Relaxed structures: amorphous Ti30Nb26Ta24Bi20 oxide

A learned potential made each cell by melting and quenching, and DFT then relaxed it at 0 K.

A cell of the glass, with its volume free (Bi6Nb8O69Ta8Ti10), relaxed in r2SCAN+rVV10:
101
Lattice="11.0515 0 0 0 11.0515 0 0 0 11.0515" pbc="T T T"
O 3.206 6.13 0.036
O 4.37 8.372 0.145
O 9.054 8.405 0.159
O 4.098 2.605 0.406
O 10.853 10.694 0.606
Bi 6.059 9.534 0.748
Nb 8.879 2.99 0.781
Ti 5.79 3.942 1.037
O 7.571 4.285 1.234
Bi 2.454 7.829 1.196
O 2.223 0.185 1.343
O 10.446 3.933 1.32
O 0.866 6.242 1.321
O 8.931 1.369 1.68
Ta 3.7 1.461 1.898
O 2.11 2.796 1.954
O 5.355 5.511 2
O 4.804 10.951 2.093
Nb 0.237 10.638 2.469
Nb 11.005 5.342 2.559
O 9.392 6.219 2.65
O 5.252 2.643 2.658
O 7.191 10.358 2.833
O 5.236 8.392 3.091
O 9.643 10.391 3.132
O 1.049 9.144 3.215
O 0.403 1.199 3.331
Ti 8.295 0.721 3.367
O 7.846 2.692 3.519
O 1.692 4.71 3.639
Ta 5.382 6.442 3.715
O 3.047 1.525 3.764
Ta 1.369 2.772 3.76
O 10.608 3.548 3.878
O 3.518 6.423 3.86
O 7.28 7.097 3.951
Ta 5.71 9.993 4.052
O 0.243 6.703 4.258
O 5.886 4.689 4.443
Ta 6.087 2.853 4.468
Ta 8.997 6.765 4.5
O 6.58 0.761 4.694
O 4.121 10.59 4.888
O 9.144 1.144 5.024
Ti 9.198 3.05 5.027
O 8.688 4.928 5.025
O 9.699 8.567 4.965
Ti 0.638 8.638 5.08
Nb 2.086 5.923 5.179
O 1.418 10.457 5.508
Ta 2.753 0.67 5.588
O 1.647 2.327 5.601
O 6.387 9.236 5.624
O 2.141 7.762 5.699
O 4.627 2.529 5.766
O 5.295 6.898 5.761
O 7.362 2.81 5.996
O 3.135 4.919 6.424
O 0.685 5.376 6.392
Ti 7.615 0.763 6.515
O 8.795 6.868 6.509
O 9.846 3.312 6.754
O 0.098 8.683 6.921
Ti 9.284 8.677 6.941
O 8.703 10.373 6.871
Ta 5.617 8.108 7.103
Bi 8.197 4.82 7.334
O 3.222 0.956 7.393
O 6.234 0.199 7.534
Nb 4.488 3.426 7.524
O 5.806 4.585 7.584
O 4.311 9.445 7.573
Ti 1.63 5.03 7.912
O 8.153 1.72 8.102
O 7.213 8.057 8.116
Ti 4.448 0.016 8.461
Bi 10.681 2.123 8.452
O 4.698 7.022 8.549
Bi 1.782 8.688 8.451
O 5.242 2.089 8.717
O 1.65 6.584 8.718
O 3.098 3.928 8.766
O 9.601 8.486 8.834
O 0.496 4.012 8.935
O 0.278 10.529 9.177
O 8.634 5.763 9.398
Nb 6.936 1.242 9.486
Ti 8.212 7.385 9.743
O 3.116 10.708 9.683
O 5.696 10.86 10.01
O 9.411 2.675 10.107
O 8.339 10.931 10.062
O 1.328 1.765 10.225
Nb 4.888 6.573 10.336
Nb 9.799 9.823 10.259
O 5.488 4.771 10.485
Ti 1.582 0.012 10.589
O 6.628 7.371 10.741
O 1.395 8.816 10.665
Bi 2.13 3.724 10.833
O 6.889 2.274 11.014

A cell of the glass, with its volume free (Bi7Nb8O66Ta7Ti9), relaxed in r2SCAN+rVV10:
97
Lattice="10.9004 0 0 0 10.9004 0 0 0 10.9004" pbc="T T T"
Ti 9.389 3.213 0.05
O 1.445 0.666 0.185
O 9.937 4.886 0.442
Nb 5.627 6.832 0.471
Bi 3.367 9.949 0.607
O 3.188 2.895 0.704
O 7.74 3.395 0.776
O 5.306 8.621 0.945
O 0.06 7.424 0.976
Ti 1.248 2.327 1.12
O 5.464 0.598 1.157
O 8.124 8.533 1.447
O 10.255 2.257 1.545
O 3.973 6.022 1.504
Bi 10.176 9.447 1.514
Nb 6.864 10.217 1.48
O 1.383 4.324 1.572
O 6.711 5.915 1.665
Ta 0.055 5.804 1.757
O 8.4 0.246 1.944
Ta 3.377 4.322 1.945
O 1.888 8.979 2.212
O 5.161 3.682 2.386
Ti 6.959 3.969 2.369
O 1.847 1.542 2.661
O 9.586 5.894 3.02
Ti 9.167 1.754 3.141
O 7.45 2.354 3.153
O 1.536 6.302 3.209
O 6.394 9.531 3.29
O 10.819 0.067 3.359
Bi 7.91 7.45 3.41
O 9.74 8.737 3.545
Nb 2.444 7.94 3.637
O 3.564 10.468 3.589
O 2.798 3.932 3.731
O 4.324 7.813 3.904
O 9.826 3.234 3.95
O 7.477 4.758 4.017
Nb 1.784 0.322 4.099
Ti 4.972 9.723 4.424
O 8.873 0.77 4.76
Ta 9.221 4.829 4.917
O 1.752 9.191 4.882
Ti 9.942 10.035 4.915
Bi 5.087 2.891 5.046
O 5.69 0.445 5.191
O 2.633 1.605 5.181
Ta 2.134 5.01 5.151
O 4.525 5.115 5.204
O 0.275 5.054 5.346
O 8.916 6.666 5.369
O 2.581 6.808 5.488
O 0.541 0.162 5.718
O 8.14 9.589 5.669
Ti 4.604 6.801 5.873
Nb 7.401 0.42 6.032
O 6.927 2.493 6.136
O 4.785 8.931 6.094
O 10.476 8.854 6.387
O 2.322 3.916 6.652
O 8.889 4.163 6.655
O 6.251 6.753 6.724
Nb 1.265 9.573 7.043
Nb 2.656 1.956 7.148
O 4.446 2.441 7.112
O 2.964 10.708 7.132
O 8.57 1.212 7.419
Bi 8.726 7.734 7.352
O 0.663 2.029 7.618
O 3.983 6.189 7.564
O 2.038 8.043 7.721
O 6.563 10.512 7.702
Ta 7.652 3.134 7.873
Ti 4.735 9.848 7.896
Bi 0.051 4.679 8.2
O 6.388 4.456 8.254
O 10.154 6.555 8.297
Ti 5.74 6.189 8.425
O 4.762 8.31 8.666
O 9.088 9.515 8.672
O 0.71 10.314 8.657
O 2.661 1.735 9.038
Ta 8.158 0.094 9.095
O 9.074 3.613 9.107
Nb 2.878 6.974 9.125
O 6.93 1.886 9.198
Ta 0.65 1.244 9.348
O 1.666 5.683 9.433
O 4.42 10.767 9.564
O 6.777 6.861 9.835
O 9.632 1.057 9.953
O 4.482 5.988 9.972
Bi 4.905 1.844 10.251
O 0.484 2.958 10.278
O 2.68 8.225 10.472
O 7.167 10.258 10.49

A cell of the glass, with its volume free (Bi6Nb8O67Ta8Ti9), relaxed in r2SCAN+rVV10:
98
Lattice="11.3093 0 0 0 11.3093 0 0 0 11.3093" pbc="T T T"
O 2.234 2.206 0.153
O 9.431 3.614 0.227
Bi 10.042 1.38 0.32
Ti 7.402 3.567 0.345
O 0.852 4.413 0.283
Ti 4.082 2.296 0.527
O 8.398 10.451 0.516
O 5.966 10.661 0.812
O 5.603 3.398 0.884
O 7.255 5.33 0.852
O 5.974 7.854 0.924
O 7.729 1.807 0.96
O 10.848 9.348 0.992
O 3.013 6.624 1.093
O 8.668 7.635 1.304
O 3.302 3.835 1.527
Bi 2.056 10.657 1.844
Ti 7.381 0.27 1.904
O 4.017 1.128 1.93
O 0.133 1.988 1.857
Bi 4.808 5.374 1.941
Nb 9.236 9.226 1.923
Ta 1.439 3.358 1.988
O 3.909 9.634 2.184
Nb 5.605 8.918 2.355
O 9.203 0.153 2.646
O 0.758 5.021 2.752
O 7.334 9.649 2.808
O 1.296 8.995 2.892
O 6.356 0.913 3.205
O 5.665 7.552 3.744
O 9.957 8.846 3.709
Ta 4.516 0.771 3.772
O 1.957 3.126 3.763
O 6.016 4.755 3.765
O 3.539 5.321 3.881
O 2.609 0.345 4.005
Ti 9.782 0.534 4.383
Nb 1.517 4.993 4.506
O 4.994 10.346 4.509
Ta 0.552 8.727 4.558
O 0.086 10.987 4.667
O 4.663 2.294 4.801
O 8.235 6.367 4.93
O 1.121 6.934 4.869
O 9.766 2.173 4.988
Ti 4.542 4.135 4.972
Nb 6.48 6.255 4.963
O 0.157 4.438 5.548
O 1.983 9.474 5.544
O 8.493 11.057 5.454
Bi 8.553 8.811 5.656
Ta 1.745 0.189 5.815
O 2.946 4.285 6.037
O 1.012 1.839 6.152
O 5.567 5.019 6.165
O 10.629 8.902 6.256
Ti 4.67 10.19 6.338
O 3.545 0.287 6.566
O 6.435 7.462 6.714
Bi 10.647 2.889 6.821
O 6.279 10.504 6.954
Ti 7.878 0.204 7.309
O 6.98 1.815 7.313
O 4.057 8.765 7.325
O 0.868 10.807 7.447
Bi 1.854 7.693 7.621
O 9.68 0.657 7.691
O 1.516 5.61 7.814
O 8.639 9.683 7.758
Ta 3.046 4.513 7.971
O 4.039 6.3 8.081
Nb 10.524 10.181 8.073
O 4.761 3.427 8.203
Ta 5.375 7.604 8.256
O 2.02 2.951 8.398
O 0.037 8.387 8.729
Ta 6.001 2.26 8.908
O 7.146 0.324 9.345
O 11.106 4.357 9.36
O 5.524 9.178 9.474
O 6.222 6.58 9.674
O 7.149 3.38 9.838
O 2.208 7.573 9.825
O 0.006 1.813 9.946
O 10.65 10.351 9.949
Ti 1.226 3.05 10.03
O 2.934 4.734 10.035
O 9.002 6.079 10.171
O 7.918 8.612 10.228
O 4.837 1.575 10.277
Ta 6.82 10.145 10.473
Nb 0.431 8.801 10.625
Ti 10.419 5.045 10.779
Nb 2.045 6.102 11.012
Nb 7.564 6.887 10.993
O 1.891 9.74 11.11
O 0.161 6.839 11.18

A cell of the glass, with its volume free (Bi6Nb9O69Ta7Ti10), relaxed in r2SCAN+rVV10:
101
Lattice="11.3543 0 0 0 11.3543 0 0 0 11.3543" pbc="T T T"
O 4.356 0.324 0.077
O 0.426 10.932 0.057
O 11.171 3.207 0.237
O 7.861 3.544 0.157
O 6.692 7.446 0.344
O 3.334 3.651 0.401
O 1.332 5.964 0.447
Ti 3.232 1.839 0.478
Ti 0.125 1.278 0.558
O 9.54 1.478 0.664
O 10.844 7.955 0.737
O 6.73 0.614 1.115
Ti 9.391 3.417 1.086
O 4.556 9.335 1.055
O 9.899 5.243 1.215
O 4.075 6.862 1.197
Nb 2.807 8.354 1.297
Bi 4.879 4.821 1.386
O 1.815 1.463 1.64
Ta 11.322 6.335 1.679
Ti 5.851 8.083 1.856
Ta 5.209 11.038 1.85
Bi 8.758 11.147 1.85
O 4.391 1.613 2.098
O 6.675 9.675 2.241
O 2.523 10.203 2.229
O 11.034 0.653 2.354
O 1.536 7.778 2.567
O 9.049 3.205 2.863
O 6.195 6.518 2.894
O 0.907 5.168 3.014
Ta 1.365 0.066 3.067
O 10.519 7.279 3.298
O 3.325 3.659 3.458
O 4.724 8.457 3.519
O 4.79 11.133 3.725
O 8.504 0.686 3.911
Nb 4.079 2.088 3.982
O 0.29 10.089 3.964
O 5.914 2.681 4.112
O 2.431 0.981 4.303
Ti 2.167 5.085 4.267
O 3.655 6.153 4.317
Nb 0.454 8.217 4.329
Ta 9.183 2.26 4.52
O 11.066 2.427 4.573
Nb 5.514 6.857 4.688
Ti 4.058 9.584 4.853
O 2.352 9.021 5.019
O 1.313 6.649 5.23
Bi 9.042 6.575 5.198
O 7.191 7.591 5.185
O 8.047 3.494 5.504
O 5.838 5.157 5.526
O 1.796 3.862 5.631
O 10.462 8.203 5.668
O 4.358 2.377 5.977
Ta 6.207 3.324 5.953
O 4.559 8.103 5.985
Nb 0.427 2.888 6.349
Ti 2.761 7.297 6.347
O 4.345 10.798 6.289
O 9.65 1.625 6.514
O 10.476 4.295 6.724
O 1.019 1.092 6.779
O 6.62 1.543 6.871
O 3.293 5.77 7.06
Nb 4.895 0.836 7.325
O 8.905 6.435 7.288
Bi 0.336 9.641 7.481
O 1.784 8.114 7.593
O 5.929 3.875 7.925
O 8.652 10.759 8.183
Nb 9.13 1.282 8.274
O 3.411 1.672 8.304
O 0.905 3.101 8.276
Ta 9.522 4.985 8.255
O 8.685 3.229 8.527
Nb 1.62 1.232 8.642
Bi 4.211 4.846 8.726
O 1.579 10.746 8.833
O 5.4 0.008 8.879
O 5.204 6.762 8.891
O 10.707 1.113 9.127
O 7.904 7.895 9.236
O 10.641 8.956 9.217
O 7.886 5.248 9.48
O 10.823 5.405 9.47
O 7.676 1.45 9.734
Nb 8.464 9.611 9.683
Ti 7.098 3.356 9.877
Ta 6.679 6.635 10.001
O 5.523 2.439 10.33
Bi 1.154 4.355 10.376
Ti 6.088 0.667 10.465
O 6.958 10.24 10.465
O 1.768 1.771 10.564
O 5.736 4.995 10.754
Ti 11.328 9.233 10.924
O 1.887 8.666 11.145
O 9.463 9.92 11.24

A cell of the glass, with its volume free (Bi6Nb8O67Ta8Ti9), relaxed in r2SCAN+rVV10:
98
Lattice="11.0326 0 0 0 11.0326 0 0 0 11.0326" pbc="T T T"
O 6.061 8.325 0.121
O 1.533 3.475 0.245
O 0.132 0.96 0.294
Bi 2.353 8.585 0.252
O 10.413 4.849 0.353
O 9.008 2.546 0.619
Ti 1.635 5.279 0.617
O 6.346 1.5 0.996
O 4.112 2.462 0.963
O 8.436 6.839 1.117
Ti 10.055 8.158 1.076
O 8.641 9.343 1.126
O 0.348 9.385 1.053
O 3.419 5.521 1.249
O 2.697 10.522 1.246
O 1.113 6.92 1.572
Ti 1.098 0.055 1.699
Ta 7.112 8.205 1.771
O 5.936 4.299 2.053
Ta 5.392 2.395 2.417
Bi 8.323 4.065 2.364
O 5.698 6.969 2.38
O 1.372 1.777 2.546
O 6.308 9.786 2.457
Nb 4.569 5.547 2.705
O 1.332 4.713 2.844
O 10.251 7.294 2.935
O 4.388 1.039 3.296
O 3.843 3.611 3.259
O 0.574 10.484 3.368
O 7.142 2.503 3.453
O 9.741 2.815 3.547
Nb 1.031 6.561 3.492
Ta 2.055 3.056 3.632
O 3.073 6.69 3.715
O 7.769 8.153 3.692
O 8.314 11.002 3.663
O 8.117 5.509 4.245
Ti 6.862 9.967 4.224
Ta 8.86 1.528 4.544
Ti 9.223 7.225 4.467
O 1.346 8.214 4.484
O 5.197 5.263 4.627
O 4.727 9.411 4.579
Ti 3.233 8.289 4.944
Nb 4.118 0.253 5.02
O 10.883 6.041 5.01
O 6.094 0.437 5.051
O 2.89 1.936 5.183
O 1.13 3.613 5.18
O 9.945 8.792 5.154
Ta 0.342 10.013 5.17
O 10.377 0.645 5.366
O 2.471 10.208 5.366
Nb 6.699 5.607 5.589
O 6.329 7.302 6.137
O 7.533 9.626 6.071
O 8.097 1.878 6.265
O 8.837 6.697 6.413
O 3.373 7.627 6.499
O 9.79 3.778 6.631
Ta 2.118 3.005 6.755
O 4.397 0.471 6.912
Ta 10.484 5.479 6.998
O 0.566 9.774 7.14
O 6.64 4.671 7.175
O 3.599 3.933 7.274
Ta 7.791 8.147 7.334
Bi 6.62 0.272 7.396
O 1.114 4.58 7.521
O 1.633 1.501 7.72
O 0.534 7.085 7.676
Nb 9.094 2.424 7.958
Bi 2.865 6.007 8.126
Bi 2.616 10.643 8.131
O 9.231 8.906 8.241
O 6.285 9.191 8.253
Ti 0.002 8.605 8.484
O 8.858 0.703 8.678
O 9.642 5.505 8.701
O 7.751 3.149 8.833
O 7.255 6.948 8.757
O 10.616 2.809 9.15
Ti 6.45 4.697 9.073
O 4.976 6.009 9.218
O 3.797 8.441 9.325
O 5.255 3.36 9.538
Nb 5.541 7.858 9.453
O 1.25 9.362 9.614
O 6.327 0.619 9.723
O 3.531 0.807 9.734
O 1.899 6.146 10.146
Nb 4.906 1.764 10.432
O 10.204 7.565 10.377
O 7.529 5.035 10.496
Ti 9.194 5.879 10.453
Bi 8.146 0.568 10.969
Nb 10.846 2.76 10.962

A cell of the glass, with its volume free (Bi7Nb8O68Ta7Ti10), relaxed in r2SCAN+rVV10:
100
Lattice="11.1136 0 0 0 11.1136 0 0 0 11.1136" pbc="T T T"
Ti 7.819 1.048 0.04
O 2.808 8.857 0.042
O 5.29 3.877 0.051
O 6.02 7.741 0.149
Ta 3.151 10.82 0.258
Bi 10.043 6.79 0.48
Ti 6.224 9.616 0.464
O 1.547 2.262 1.112
O 3.995 1.225 1.175
O 3.616 6.474 1.225
O 7.717 2.387 1.389
Ta 6.781 4.065 1.405
Bi 3.155 3.636 1.543
O 6.621 0.11 1.565
Ta 0.25 1.077 1.618
O 0.983 6.457 1.557
Ti 5.162 7.235 1.739
O 1.79 10.668 1.661
O 7.79 8.937 1.894
O 9.328 0.294 1.957
O 6.46 5.884 2.017
O 4.947 9.145 1.964
O 10.352 2.654 2.069
O 5.356 3.404 2.547
Nb 7.999 10.455 2.831
O 8.058 4.204 2.99
Bi 4.983 1.309 3.086
Ti 8.925 2.594 3.163
Nb 1.684 6.721 3.248
O 0.341 8.629 3.181
O 0.42 0.457 3.527
O 3.045 2.512 3.507
O 8.798 6.901 3.51
O 2.504 5.04 3.568
O 2.852 8.195 3.561
O 5.356 7.325 3.675
Nb 1.479 10.039 3.711
O 3.453 10.626 3.902
O 7.615 1.317 3.961
Nb 4.691 9.144 4.033
O 6.246 10.229 4.129
Bi 7.12 5.948 4.242
O 0.457 6.424 4.608
O 9.785 2.766 4.734
O 8.728 10.221 4.66
Ti 2.604 3.527 4.937
Bi 9.842 8.015 4.956
O 1.362 9.702 5.548
Ta 7.584 0.369 5.711
O 0.849 3.843 5.67
O 7.407 7.685 5.769
O 3.977 4.402 5.877
O 4.686 8.884 5.913
O 2.848 1.949 6.001
O 5.784 1.087 6.101
Ti 0.676 5.566 6.411
O 9.936 6.187 6.364
O 2.274 6.532 6.398
Ti 10.35 2.521 6.468
O 8.698 1.47 6.627
Ti 6.231 8.377 6.839
Ta 4.131 1.152 7.032
O 7.339 10.104 7.139
O 0.235 1.298 7.293
O 5.249 6.732 7.324
Bi 2.289 8.937 7.341
Nb 3.712 5.518 7.389
O 9.539 8.51 7.473
O 3.604 10.617 7.535
O 10.035 3.721 7.884
O 2.055 4.444 7.866
Ti 9.72 6.795 8.141
O 0.321 6.086 8.249
O 8.219 5.79 8.48
O 0.866 9.95 8.516
O 7.032 3.453 8.638
O 4.241 2.02 8.658
O 4.639 4.579 8.717
O 6.753 8.342 8.673
Ta 8.481 9.473 8.809
O 9.592 10.975 8.822
Ta 0.328 0.503 9.131
O 3.144 6.854 9.158
Nb 8.721 3.886 9.374
Nb 0.884 4.314 9.383
Bi 6.279 6.353 9.438
O 0.741 2.515 9.538
Ti 5.485 3.03 9.543
O 9.128 7.933 9.84
O 2.237 0.41 9.98
O 8.949 2.239 10.171
O 6.415 1.533 10.278
O 10.267 4.991 10.261
O 0.557 7.471 10.43
O 7.702 10.272 10.506
O 4.892 10.316 10.635
O 2.008 4.906 10.699
Nb 2.346 7.095 10.824
O 7.787 4.754 10.947
O 10.894 0.409 11.004
